Relaxed structures from a DFT study of P at the Σ3 (110) twist grain boundary in bcc Mo

They can include metastable forms and reference structures, such as a clean host or a free molecule. Learned potentials proposed many of the starting structures, and made any amorphous part.

A periodic cell (Mo155P), relaxed in r2SCAN with the first 24 atoms held:
156
Lattice="7.7178 5.4573 0 -7.7178 5.4573 0 -1.2939 -1.0299 29.1011" pbc="T T T"
Mo -3.859 4.106 0.008
Mo 3.859 4.106 0.008
Mo -3.859 6.834 0.008
Mo 3.859 6.834 0.008
Mo -1.278 2.285 0.075
Mo 1.276 3.164 0.08
Mo -1.278 5.014 0.075
Mo 6.44 5.014 0.075
Mo -6.442 5.892 0.08
Mo 1.276 5.893 0.08
Mo -1.278 7.742 0.075
Mo 1.276 8.621 0.08
Mo -3.873 1.317 26.81
Mo 1.288 2.204 26.816
Mo -3.873 4.046 26.81
Mo 3.845 4.046 26.81
Mo -6.43 4.932 26.816
Mo 1.288 4.933 26.816
Mo -3.873 6.774 26.81
Mo 1.288 7.661 26.816
Mo -1.293 0.379 26.88
Mo -1.293 3.108 26.88
Mo -1.293 5.836 26.88
Mo -1.293 8.565 26.88
Mo 0 1.366 2.288
Mo 2.576 2.281 2.278
Mo -2.573 3.185 2.274
Mo 0 4.096 2.291
Mo -5.142 5.01 2.276
Mo 2.575 5.01 2.275
Mo -2.572 5.914 2.278
Mo 5.145 5.914 2.278
Mo 0.001 6.825 2.287
Mo 2.576 7.738 2.278
Mo -2.573 8.643 2.276
Mo 0.001 9.553 2.291
Mo -1.287 2.285 4.51
Mo 1.289 3.19 4.506
Mo -3.857 4.102 4.504
Mo 3.861 4.102 4.504
Mo -1.286 5.016 4.505
Mo 6.431 5.014 4.508
Mo -6.428 5.918 4.508
Mo 1.289 5.918 4.508
Mo -3.858 6.831 4.501
Mo 3.859 6.829 4.498
Mo -1.286 7.742 4.51
Mo 1.288 8.646 4.506
Mo 0.001 1.377 6.736
Mo 2.578 2.285 6.739
Mo -2.574 3.198 6.734
Mo 0.002 4.104 6.743
Mo -5.142 5.016 6.739
Mo 2.577 5.014 6.742
Mo -2.574 5.926 6.745
Mo 5.145 5.923 6.746
Mo 0.001 6.835 6.742
Mo 2.578 7.745 6.744
Mo -2.575 8.654 6.74
Mo 0.003 9.563 6.739
Mo -1.293 2.295 8.965
Mo 1.286 3.198 8.965
Mo -3.854 4.108 8.976
Mo 3.853 4.1 8.988
Mo -1.286 5.025 8.973
Mo 6.428 5.022 8.965
Mo -6.426 5.926 8.962
Mo 1.291 5.928 8.972
Mo -3.854 6.839 8.973
Mo 3.859 6.837 8.975
Mo -1.276 7.762 8.983
Mo 1.293 8.657 8.97
Mo -0.001 1.387 11.169
Mo 2.574 2.288 11.216
Mo -2.571 3.195 11.185
Mo 0.006 4.122 11.188
Mo -5.137 5.032 11.197
Mo 2.57 5.024 11.205
Mo -2.563 5.932 11.199
Mo 5.141 5.923 11.203
Mo 0.006 6.846 11.196
Mo 2.572 7.75 11.208
Mo -2.573 8.66 11.201
Mo 0.013 9.579 11.201
P -6.506 5.937 13.247
Mo -1.275 2.321 13.382
Mo 1.268 3.163 13.38
Mo -3.822 4.067 13.437
Mo -1.271 5.048 13.392
Mo 6.461 5.058 13.374
Mo 1.277 5.923 13.402
Mo -3.876 6.795 13.444
Mo -1.267 7.786 13.391
Mo 1.288 8.711 13.401
Mo 3.844 4.089 13.46
Mo 3.854 6.813 13.461
Mo -0.013 1.296 15.634
Mo -5.227 5.797 15.602
Mo -2.598 2.194 15.745
Mo -5.155 3.055 15.744
Mo -0.014 4.031 15.677
Mo -2.607 4.922 15.743
Mo 5.129 4.925 15.73
Mo -0.014 6.75 15.686
Mo -2.624 7.628 15.724
Mo -0.053 9.449 15.717
Mo 2.576 3.103 15.764
Mo 2.569 5.804 15.759
Mo -1.299 0.375 17.932
Mo 1.266 2.188 17.916
Mo -1.298 3.09 17.927
Mo -3.893 4.025 17.924
Mo -6.451 4.925 17.914
Mo 1.263 4.926 17.946
Mo -1.31 5.827 17.934
Mo -3.892 6.737 17.925
Mo 1.265 7.647 17.948
Mo -1.305 8.557 17.923
Mo 3.849 4.01 17.95
Mo 3.846 6.735 17.952
Mo -0.017 1.285 20.146
Mo -0.018 4.014 20.15
Mo -5.168 5.831 20.15
Mo -0.018 9.476 20.148
Mo -2.589 2.204 20.154
Mo -5.163 3.106 20.154
Mo 2.554 3.1 20.153
Mo -2.588 4.926 20.152
Mo 5.134 4.923 20.158
Mo 2.555 5.829 20.162
Mo -0.022 6.747 20.154
Mo -2.591 7.652 20.161
Mo -1.299 0.381 22.393
Mo -3.87 1.295 22.389
Mo 1.269 2.196 22.388
Mo -1.299 3.109 22.393
Mo -3.872 4.025 22.388
Mo 3.845 4.022 22.391
Mo -6.448 4.927 22.387
Mo 1.27 4.925 22.389
Mo -1.3 5.836 22.394
Mo -3.871 6.751 22.385
Mo 1.269 7.656 22.389
Mo -1.3 8.566 22.398
Mo -0.013 1.298 24.615
Mo -2.582 2.202 24.613
Mo -5.157 3.116 24.603
Mo 2.561 3.116 24.603
Mo -7.731 4.027 24.614
Mo -0.013 4.026 24.614
Mo -2.581 4.93 24.613
Mo 5.137 4.931 24.615
Mo -5.158 5.846 24.604
Mo 2.56 5.846 24.604
Mo -0.012 6.755 24.615
Mo -2.581 7.658 24.614

A periodic cell (Mo155P), relaxed in r2SCAN with the first 24 atoms held:
156
Lattice="7.7178 5.4573 0 -7.7178 5.4573 0 -1.2939 -1.0299 29.1011" pbc="T T T"
Mo -3.859 4.106 0.008
Mo 3.859 4.106 0.008
Mo -3.859 6.834 0.008
Mo 3.859 6.834 0.008
Mo -1.278 2.285 0.075
Mo 1.276 3.164 0.08
Mo -1.278 5.014 0.075
Mo 6.44 5.014 0.075
Mo -6.442 5.892 0.08
Mo 1.276 5.893 0.08
Mo -1.278 7.742 0.075
Mo 1.276 8.621 0.08
Mo -3.873 1.317 26.81
Mo 1.288 2.204 26.816
Mo -3.873 4.046 26.81
Mo 3.845 4.046 26.81
Mo -6.43 4.932 26.816
Mo 1.288 4.933 26.816
Mo -3.873 6.774 26.81
Mo 1.288 7.661 26.816
Mo -1.293 0.379 26.88
Mo -1.293 3.108 26.88
Mo -1.293 5.836 26.88
Mo -1.293 8.565 26.88
Mo -0.003 1.369 2.289
Mo 2.572 2.283 2.276
Mo -2.577 3.188 2.275
Mo -0.003 4.097 2.288
Mo -5.146 5.012 2.277
Mo 2.572 5.012 2.276
Mo -2.577 5.916 2.276
Mo 5.142 5.916 2.275
Mo -0.003 6.826 2.288
Mo 2.572 7.74 2.276
Mo -2.577 8.645 2.276
Mo -0.002 9.553 2.289
Mo -1.292 2.288 4.508
Mo 1.284 3.193 4.507
Mo -3.864 4.105 4.502
Mo 3.855 4.106 4.5
Mo -1.293 5.016 4.507
Mo 6.425 5.016 4.507
Mo -6.435 5.92 4.506
Mo 1.282 5.92 4.508
Mo -3.864 6.833 4.502
Mo 3.854 6.833 4.502
Mo -1.292 7.745 4.508
Mo 1.283 8.649 4.507
Mo -0.008 1.381 6.736
Mo 2.568 2.291 6.736
Mo -2.583 3.202 6.739
Mo -0.007 4.11 6.742
Mo -5.151 5.018 6.741
Mo 2.567 5.021 6.741
Mo -2.582 5.928 6.739
Mo 5.135 5.93 6.738
Mo -0.007 6.837 6.74
Mo 2.568 7.748 6.741
Mo -2.583 8.658 6.738
Mo -0.007 9.565 6.739
Mo -1.298 2.301 8.973
Mo 1.275 3.205 8.965
Mo -3.868 4.116 8.979
Mo 3.845 4.112 8.971
Mo -1.299 5.026 8.978
Mo 6.423 5.029 8.964
Mo -6.438 5.935 8.967
Mo 1.275 5.932 8.975
Mo -3.867 6.84 8.978
Mo 3.849 6.845 8.976
Mo -1.299 7.753 8.972
Mo 1.276 8.654 8.973
Mo -0.005 1.39 11.179
Mo 2.561 2.301 11.208
Mo -2.586 3.213 11.216
Mo -0.027 4.12 11.205
Mo -5.151 5.027 11.199
Mo 2.556 5.031 11.198
Mo -2.585 5.933 11.217
Mo 5.131 5.932 11.186
Mo -0.028 6.833 11.206
Mo 2.567 7.766 11.204
Mo -2.585 8.669 11.184
Mo -0.008 9.578 11.178
Mo -1.272 2.298 13.368
Mo 1.243 3.222 13.404
Mo 3.854 4.105 13.448
Mo 6.438 5.056 13.377
Mo -6.438 5.925 13.396
Mo 1.26 5.928 13.388
Mo -3.901 6.867 13.417
Mo -1.285 7.804 13.388
Mo 1.269 8.657 13.386
Mo -3.863 4.1 13.499
Mo -1.359 5.062 13.534
Mo 3.854 6.827 13.455
Mo -0.008 1.31 15.673
Mo -2.587 2.229 15.75
Mo -5.127 3.09 15.749
Mo 2.592 3.08 15.742
Mo -0.01 4.061 15.69
Mo 5.141 4.928 15.731
Mo 2.589 5.816 15.74
Mo 0.042 6.79 15.697
Mo -2.568 7.601 15.731
Mo 0 9.502 15.672
Mo -5.119 5.807 15.757
P -2.645 4.921 15.878
Mo -1.285 0.375 17.927
Mo 1.286 2.199 17.93
Mo -1.28 3.112 17.917
Mo 3.868 4.012 17.933
Mo -6.433 4.936 17.932
Mo 1.297 4.926 17.935
Mo -1.276 5.826 17.936
Mo -3.842 6.736 17.929
Mo 3.869 6.735 17.942
Mo 1.291 7.665 17.946
Mo -1.283 8.565 17.926
Mo -3.854 4.014 17.96
Mo -0.005 1.3 20.139
Mo 2.584 3.094 20.144
Mo -2.568 2.202 20.16
Mo -5.149 3.105 20.162
Mo 0.006 4.02 20.154
Mo -2.562 4.932 20.163
Mo 5.152 4.931 20.155
Mo -5.148 5.836 20.162
Mo 2.574 5.832 20.154
Mo 0.006 6.75 20.152
Mo -2.564 7.658 20.156
Mo 0.001 9.478 20.153
Mo -1.286 0.383 22.393
Mo -3.858 1.297 22.386
Mo 1.282 2.2 22.387
Mo -1.286 3.113 22.396
Mo -3.858 4.025 22.391
Mo 3.86 4.024 22.387
Mo -6.432 4.93 22.382
Mo 1.282 4.927 22.381
Mo -1.287 5.84 22.397
Mo -3.857 6.753 22.39
Mo 1.283 7.656 22.392
Mo -1.285 8.568 22.391
Mo -0.004 1.299 24.613
Mo -2.573 2.202 24.615
Mo -5.15 3.118 24.601
Mo 2.568 3.119 24.602
Mo -7.724 4.03 24.619
Mo -0.004 4.029 24.616
Mo -2.573 4.932 24.613
Mo 5.145 4.932 24.613
Mo -5.15 5.847 24.604
Mo 2.57 5.845 24.608
Mo -0.004 6.757 24.613
Mo -2.575 7.66 24.616

A periodic cell (Mo155P), relaxed in r2SCAN with the first 24 atoms held:
156
Lattice="7.7178 5.4573 0 -7.7178 5.4573 0 -1.2939 -1.0299 29.1011" pbc="T T T"
Mo -3.859 4.106 0.008
Mo 3.859 4.106 0.008
Mo -3.859 6.834 0.008
Mo 3.859 6.834 0.008
Mo -1.278 2.285 0.075
Mo 1.276 3.164 0.08
Mo -1.278 5.014 0.075
Mo 6.44 5.014 0.075
Mo -6.442 5.892 0.08
Mo 1.276 5.893 0.08
Mo -1.278 7.742 0.075
Mo 1.276 8.621 0.08
Mo -3.873 1.317 26.81
Mo 1.288 2.204 26.816
Mo -3.873 4.046 26.81
Mo 3.845 4.046 26.81
Mo -6.43 4.932 26.816
Mo 1.288 4.933 26.816
Mo -3.873 6.774 26.81
Mo 1.288 7.661 26.816
Mo -1.293 0.379 26.88
Mo -1.293 3.108 26.88
Mo -1.293 5.836 26.88
Mo -1.293 8.565 26.88
Mo 0.005 1.356 2.289
Mo 2.579 2.271 2.275
Mo -2.57 3.175 2.276
Mo 0.004 4.084 2.289
Mo -5.138 4.999 2.276
Mo 2.579 4.999 2.275
Mo -2.569 5.903 2.276
Mo 5.149 5.903 2.276
Mo 0.005 6.814 2.288
Mo 2.579 7.728 2.276
Mo -2.569 8.632 2.276
Mo 0.005 9.542 2.289
Mo -1.279 2.264 4.508
Mo 1.297 3.168 4.506
Mo -3.849 4.081 4.502
Mo 3.868 4.081 4.502
Mo -1.278 4.993 4.507
Mo 6.44 4.993 4.509
Mo -6.421 5.897 4.506
Mo 1.297 5.898 4.505
Mo -3.85 6.809 4.501
Mo 3.867 6.808 4.5
Mo -1.279 7.722 4.508
Mo 1.297 8.625 4.507
Mo 0.013 1.347 6.742
Mo 2.589 2.254 6.74
Mo -2.562 3.165 6.735
Mo 0.014 4.075 6.736
Mo -5.13 4.985 6.74
Mo 2.588 4.984 6.739
Mo -2.562 5.895 6.739
Mo 5.156 5.893 6.74
Mo 0.012 6.805 6.739
Mo 2.589 7.713 6.739
Mo -2.563 8.623 6.738
Mo 0.013 9.534 6.738
Mo -1.268 2.251 8.966
Mo 1.305 3.154 8.973
Mo -3.843 4.073 8.978
Mo 3.875 4.068 8.976
Mo -1.273 4.977 8.967
Mo 6.449 4.983 8.974
Mo -6.411 5.886 8.976
Mo 1.303 5.884 8.964
Mo -3.843 6.797 8.979
Mo 3.88 6.801 8.972
Mo -1.269 7.716 8.972
Mo 1.305 8.617 8.97
Mo 0.033 1.337 11.207
Mo 2.592 2.24 11.215
Mo -2.557 3.154 11.211
Mo 0.014 4.068 11.178
Mo -5.127 4.978 11.215
Mo 2.594 4.979 11.187
Mo -2.559 5.884 11.198
Mo 5.168 5.879 11.198
Mo 0.015 6.793 11.174
Mo 2.594 7.7 11.184
Mo -2.56 8.604 11.202
Mo 0.035 9.538 11.204
Mo -1.233 2.24 13.398
Mo 1.288 3.154 13.378
Mo -3.813 4.033 13.435
Mo -1.264 4.99 13.39
Mo 6.467 4.988 13.384
Mo 1.288 5.861 13.379
Mo -1.258 7.717 13.378
Mo 1.29 8.565 13.38
Mo 3.874 4.061 13.457
Mo -6.353 5.85 13.536
Mo -3.836 6.785 13.491
Mo 3.871 6.785 13.455
Mo 0 1.304 15.694
Mo -2.592 2.242 15.741
Mo -5.15 3.192 15.735
Mo 0.005 4.052 15.675
Mo 5.129 4.963 15.739
Mo 2.578 5.851 15.737
Mo 0.005 6.774 15.669
Mo -2.583 7.695 15.742
Mo -0.035 9.492 15.693
Mo 2.588 3.088 15.757
Mo -2.593 4.975 15.755
P -5.066 5.868 15.875
Mo -1.3 0.407 17.939
Mo 1.275 2.223 17.92
Mo -1.29 3.135 17.934
Mo -3.874 4.053 17.932
Mo 3.85 4.05 17.943
Mo -6.442 4.969 17.935
Mo 1.283 4.958 17.926
Mo -1.286 5.858 17.933
Mo 3.849 6.775 17.934
Mo 1.284 7.686 17.923
Mo -1.291 8.584 17.947
Mo -3.863 6.773 17.958
Mo -2.586 2.238 20.146
Mo -0.001 4.033 20.14
Mo -0.011 1.314 20.155
Mo -5.156 3.131 20.156
Mo 2.567 3.129 20.161
Mo -2.572 4.955 20.163
Mo 5.142 4.957 20.155
Mo -5.156 5.859 20.162
Mo 2.563 5.859 20.155
Mo -0.006 6.77 20.153
Mo -2.569 7.684 20.162
Mo -0.01 9.497 20.15
Mo -1.291 0.399 22.388
Mo -3.865 1.313 22.387
Mo 1.276 2.215 22.39
Mo -1.291 3.127 22.394
Mo -3.866 4.041 22.39
Mo 3.853 4.039 22.386
Mo -6.44 4.944 22.391
Mo 1.277 4.942 22.388
Mo -1.294 5.855 22.388
Mo -3.864 6.77 22.392
Mo 1.275 7.674 22.385
Mo -1.292 8.587 22.4
Mo -0.009 1.308 24.616
Mo -2.577 2.21 24.612
Mo -5.152 3.125 24.605
Mo 2.564 3.127 24.605
Mo -7.727 4.036 24.613
Mo -0.01 4.037 24.613
Mo -2.576 4.939 24.615
Mo 5.139 4.942 24.619
Mo -5.153 5.855 24.602
Mo 2.565 5.855 24.601
Mo -0.007 6.764 24.618
Mo -2.576 7.668 24.612

A periodic cell (Mo155P), relaxed in r2SCAN with the first 24 atoms held:
156
Lattice="7.7178 5.4573 0 -7.7178 5.4573 0 -1.2939 -1.0299 29.1011" pbc="T T T"
Mo -3.859 4.106 0.008
Mo 3.859 4.106 0.008
Mo -3.859 6.834 0.008
Mo 3.859 6.834 0.008
Mo -1.278 2.285 0.075
Mo 1.276 3.164 0.08
Mo -1.278 5.014 0.075
Mo 6.44 5.014 0.075
Mo -6.442 5.892 0.08
Mo 1.276 5.893 0.08
Mo -1.278 7.742 0.075
Mo 1.276 8.621 0.08
Mo -3.873 1.317 26.81
Mo 1.288 2.204 26.816
Mo -3.873 4.046 26.81
Mo 3.845 4.046 26.81
Mo -6.43 4.932 26.816
Mo 1.288 4.933 26.816
Mo -3.873 6.774 26.81
Mo 1.288 7.661 26.816
Mo -1.293 0.379 26.88
Mo -1.293 3.108 26.88
Mo -1.293 5.836 26.88
Mo -1.293 8.565 26.88
Mo -0.001 1.355 2.291
Mo 2.573 2.27 2.274
Mo -2.575 3.175 2.278
Mo 0 4.083 2.288
Mo -5.145 4.999 2.278
Mo 2.573 4.999 2.278
Mo -2.575 5.903 2.275
Mo 5.144 5.903 2.274
Mo -0.002 6.812 2.291
Mo 2.573 7.727 2.277
Mo -2.576 8.632 2.278
Mo -0.001 9.54 2.287
Mo -1.291 2.263 4.507
Mo 1.285 3.168 4.509
Mo -3.861 4.08 4.502
Mo 3.857 4.082 4.498
Mo -1.291 4.992 4.509
Mo 6.427 4.993 4.509
Mo -6.434 5.894 4.503
Mo 1.285 5.896 4.507
Mo -3.863 6.809 4.504
Mo 3.856 6.809 4.504
Mo -1.29 7.721 4.507
Mo 1.285 8.625 4.508
Mo -0.004 1.347 6.743
Mo 2.571 2.254 6.734
Mo -2.58 3.166 6.737
Mo -0.004 4.075 6.736
Mo -5.147 4.983 6.746
Mo 2.569 4.985 6.746
Mo -2.579 5.893 6.737
Mo 5.138 5.895 6.74
Mo -0.005 6.803 6.739
Mo 2.571 7.713 6.742
Mo -2.581 8.621 6.743
Mo -0.005 9.531 6.741
Mo -1.292 2.253 8.965
Mo 1.287 3.156 8.965
Mo -3.869 4.069 8.972
Mo 3.854 4.071 8.975
Mo -1.298 4.981 8.963
Mo 6.422 4.98 8.972
Mo -6.437 5.883 8.972
Mo 1.284 5.885 8.963
Mo -3.869 6.801 8.976
Mo 3.859 6.807 8.987
Mo -1.299 7.708 8.97
Mo 1.271 8.602 8.982
Mo -0.012 1.331 11.186
Mo 2.567 2.252 11.186
Mo -2.583 3.159 11.213
Mo -0.006 4.064 11.169
Mo -5.162 4.973 11.195
Mo 2.572 4.981 11.202
Mo -2.585 5.871 11.198
Mo 5.142 5.881 11.205
Mo -0.02 6.786 11.198
Mo 2.566 7.701 11.198
Mo -2.577 8.611 11.209
Mo -0.012 9.52 11.195
P -1.213 4.974 13.254
Mo -1.272 2.294 13.374
Mo 1.274 3.133 13.386
Mo -3.859 4.082 13.44
Mo 6.438 4.99 13.396
Mo 1.253 5.85 13.374
Mo -6.452 5.865 13.393
Mo -3.895 6.808 13.44
Mo -1.293 7.651 13.398
Mo 1.262 8.583 13.39
Mo 3.861 4.068 13.464
Mo 3.864 6.789 13.459
Mo 0.013 4.066 15.64
Mo -2.503 4.996 15.601
Mo 0.006 1.33 15.676
Mo -5.104 3.161 15.731
Mo -5.121 5.869 15.748
Mo 2.583 5.868 15.737
Mo 0.037 6.817 15.703
Mo 0.003 9.523 15.678
Mo -2.58 2.237 15.752
Mo 2.589 3.139 15.754
Mo 5.138 4.985 15.754
Mo -2.577 7.739 15.75
Mo -1.275 0.414 17.944
Mo 1.288 2.248 17.929
Mo -1.277 3.151 17.917
Mo -3.834 4.058 17.923
Mo -6.419 4.971 17.933
Mo 1.289 4.966 17.931
Mo -1.278 5.872 17.917
Mo -3.833 6.769 17.926
Mo 3.862 6.783 17.949
Mo 1.292 7.698 17.92
Mo -1.275 8.607 17.948
Mo 3.864 4.059 17.954
Mo 0.004 1.324 20.15
Mo 0.004 4.053 20.147
Mo 0.005 6.777 20.148
Mo -2.563 2.238 20.153
Mo -5.137 3.142 20.16
Mo 2.579 3.133 20.155
Mo -2.56 4.964 20.151
Mo 5.153 4.966 20.163
Mo -5.14 5.866 20.153
Mo 2.574 5.873 20.158
Mo -2.564 7.689 20.155
Mo 0.008 9.505 20.153
Mo -1.284 0.406 22.395
Mo -3.855 1.318 22.392
Mo 1.285 2.222 22.387
Mo -1.283 3.134 22.394
Mo -3.856 4.046 22.386
Mo 3.861 4.046 22.389
Mo 1.285 4.949 22.387
Mo -6.431 4.952 22.386
Mo -1.284 5.862 22.395
Mo -3.855 6.774 22.389
Mo 1.285 7.679 22.39
Mo -1.283 8.59 22.395
Mo -0.003 1.311 24.613
Mo -2.573 2.215 24.614
Mo -5.149 3.131 24.602
Mo 2.57 3.13 24.603
Mo -7.722 4.041 24.616
Mo -0.003 4.04 24.614
Mo -2.572 4.944 24.614
Mo 5.146 4.943 24.614
Mo -5.148 5.858 24.602
Mo 2.57 5.858 24.604
Mo -0.003 6.768 24.615
Mo -2.573 7.672 24.614

A periodic cell (Mo155P), relaxed in r2SCAN with the first 24 atoms held:
156
Lattice="7.7178 5.4573 0 -7.7178 5.4573 0 -1.2939 -1.0299 29.1011" pbc="T T T"
Mo -3.859 4.106 0.008
Mo 3.859 4.106 0.008
Mo -3.859 6.834 0.008
Mo 3.859 6.834 0.008
Mo -1.278 2.285 0.075
Mo 1.276 3.164 0.08
Mo -1.278 5.014 0.075
Mo 6.44 5.014 0.075
Mo -6.442 5.892 0.08
Mo 1.276 5.893 0.08
Mo -1.278 7.742 0.075
Mo 1.276 8.621 0.08
Mo -3.873 1.317 26.81
Mo 1.288 2.204 26.816
Mo -3.873 4.046 26.81
Mo 3.845 4.046 26.81
Mo -6.43 4.932 26.816
Mo 1.288 4.933 26.816
Mo -3.873 6.774 26.81
Mo 1.288 7.661 26.816
Mo -1.293 0.379 26.88
Mo -1.293 3.108 26.88
Mo -1.293 5.836 26.88
Mo -1.293 8.565 26.88
Mo -0.002 1.371 2.29
Mo 2.573 2.286 2.275
Mo -2.575 3.19 2.277
Mo -0.002 4.099 2.288
Mo -5.145 5.014 2.277
Mo 2.573 5.014 2.277
Mo -2.575 5.919 2.276
Mo 5.142 5.918 2.275
Mo -0.001 6.828 2.29
Mo 2.573 7.744 2.275
Mo -2.575 8.648 2.277
Mo -0.002 9.557 2.289
Mo -1.293 2.292 4.505
Mo 1.283 3.199 4.508
Mo -3.863 4.109 4.502
Mo 3.856 4.11 4.501
Mo -1.291 5.022 4.509
Mo 6.428 5.024 4.508
Mo -6.434 5.926 4.506
Mo 1.285 5.928 4.504
Mo -3.863 6.838 4.502
Mo 3.855 6.838 4.502
Mo -1.291 7.751 4.507
Mo 1.283 8.654 4.508
Mo -0.006 1.393 6.743
Mo 2.569 2.299 6.739
Mo -2.58 3.212 6.739
Mo -0.007 4.119 6.732
Mo -5.148 5.029 6.739
Mo 2.567 5.026 6.742
Mo -2.582 5.939 6.736
Mo 5.136 5.937 6.739
Mo -0.008 6.846 6.742
Mo 2.569 7.758 6.742
Mo -2.581 8.667 6.735
Mo -0.006 9.577 6.74
Mo -1.296 2.311 8.97
Mo 1.276 3.218 8.97
Mo -3.864 4.13 8.972
Mo 3.844 4.124 8.973
Mo -1.298 5.04 8.972
Mo 6.417 5.035 8.974
Mo -6.44 5.948 8.963
Mo 1.278 5.944 8.969
Mo -3.869 6.858 8.971
Mo 3.85 6.856 8.972
Mo -1.293 7.768 8.965
Mo 1.285 8.679 8.974
Mo -0.013 1.413 11.179
Mo 2.573 2.304 11.216
Mo -2.591 3.222 11.2
Mo -0.015 4.141 11.182
Mo -5.156 5.045 11.193
Mo 2.566 5.048 11.198
Mo -2.599 5.969 11.208
Mo 5.13 5.952 11.195
Mo -0.008 6.868 11.178
Mo 2.562 7.771 11.197
Mo -2.581 8.684 11.187
Mo -0.008 9.601 11.182
Mo -1.293 2.34 13.388
Mo 1.246 3.246 13.398
Mo -3.861 4.149 13.443
Mo 3.834 4.069 13.441
Mo -1.304 5.088 13.403
Mo 6.433 5.085 13.377
Mo -6.435 5.969 13.375
Mo 1.264 5.958 13.397
P -3.884 6.84 13.411
Mo 3.846 6.835 13.446
Mo -1.294 7.804 13.358
Mo 1.263 8.679 13.391
Mo -0.015 1.288 15.683
Mo -2.591 2.163 15.734
Mo 2.554 3.046 15.731
Mo -5.147 3.059 15.742
Mo -0.012 4.017 15.7
Mo 5.119 4.885 15.723
Mo -5.116 5.803 15.698
Mo 2.565 5.786 15.743
Mo -0.013 6.743 15.689
Mo -2.619 7.588 15.674
Mo -0.016 9.473 15.678
Mo -2.578 4.871 15.759
Mo -1.294 0.353 17.932
Mo 1.276 2.171 17.931
Mo -1.297 3.083 17.94
Mo -3.874 3.99 17.945
Mo 3.855 3.98 17.93
Mo -6.44 4.91 17.924
Mo 1.28 4.902 17.933
Mo -1.297 5.82 17.938
Mo -3.865 6.716 17.948
Mo 3.85 6.715 17.944
Mo 1.271 7.635 17.935
Mo -1.298 8.538 17.921
Mo -0.009 1.267 20.149
Mo -0.012 6.734 20.149
Mo -2.58 2.185 20.159
Mo -5.159 3.09 20.155
Mo 2.562 3.088 20.158
Mo -0.01 4.002 20.151
Mo -2.58 4.913 20.164
Mo 5.14 4.909 20.155
Mo -5.153 5.818 20.155
Mo 2.564 5.815 20.155
Mo -2.58 7.643 20.158
Mo -0.011 9.459 20.159
Mo -1.295 0.374 22.397
Mo -3.866 1.284 22.388
Mo 1.276 2.187 22.389
Mo -1.292 3.099 22.395
Mo -3.867 4.013 22.39
Mo 3.852 4.013 22.389
Mo -6.444 4.917 22.387
Mo 1.275 4.918 22.39
Mo -1.295 5.83 22.395
Mo -3.866 6.742 22.39
Mo 1.276 7.642 22.391
Mo -1.293 8.558 22.392
Mo -0.009 1.294 24.615
Mo -2.578 2.197 24.616
Mo -5.154 3.111 24.603
Mo 2.563 3.112 24.603
Mo -7.727 4.023 24.615
Mo -0.009 4.022 24.614
Mo -2.577 4.925 24.615
Mo 5.14 4.925 24.614
Mo -5.154 5.84 24.605
Mo 2.564 5.839 24.604
Mo -0.01 6.752 24.615
Mo -2.578 7.654 24.615
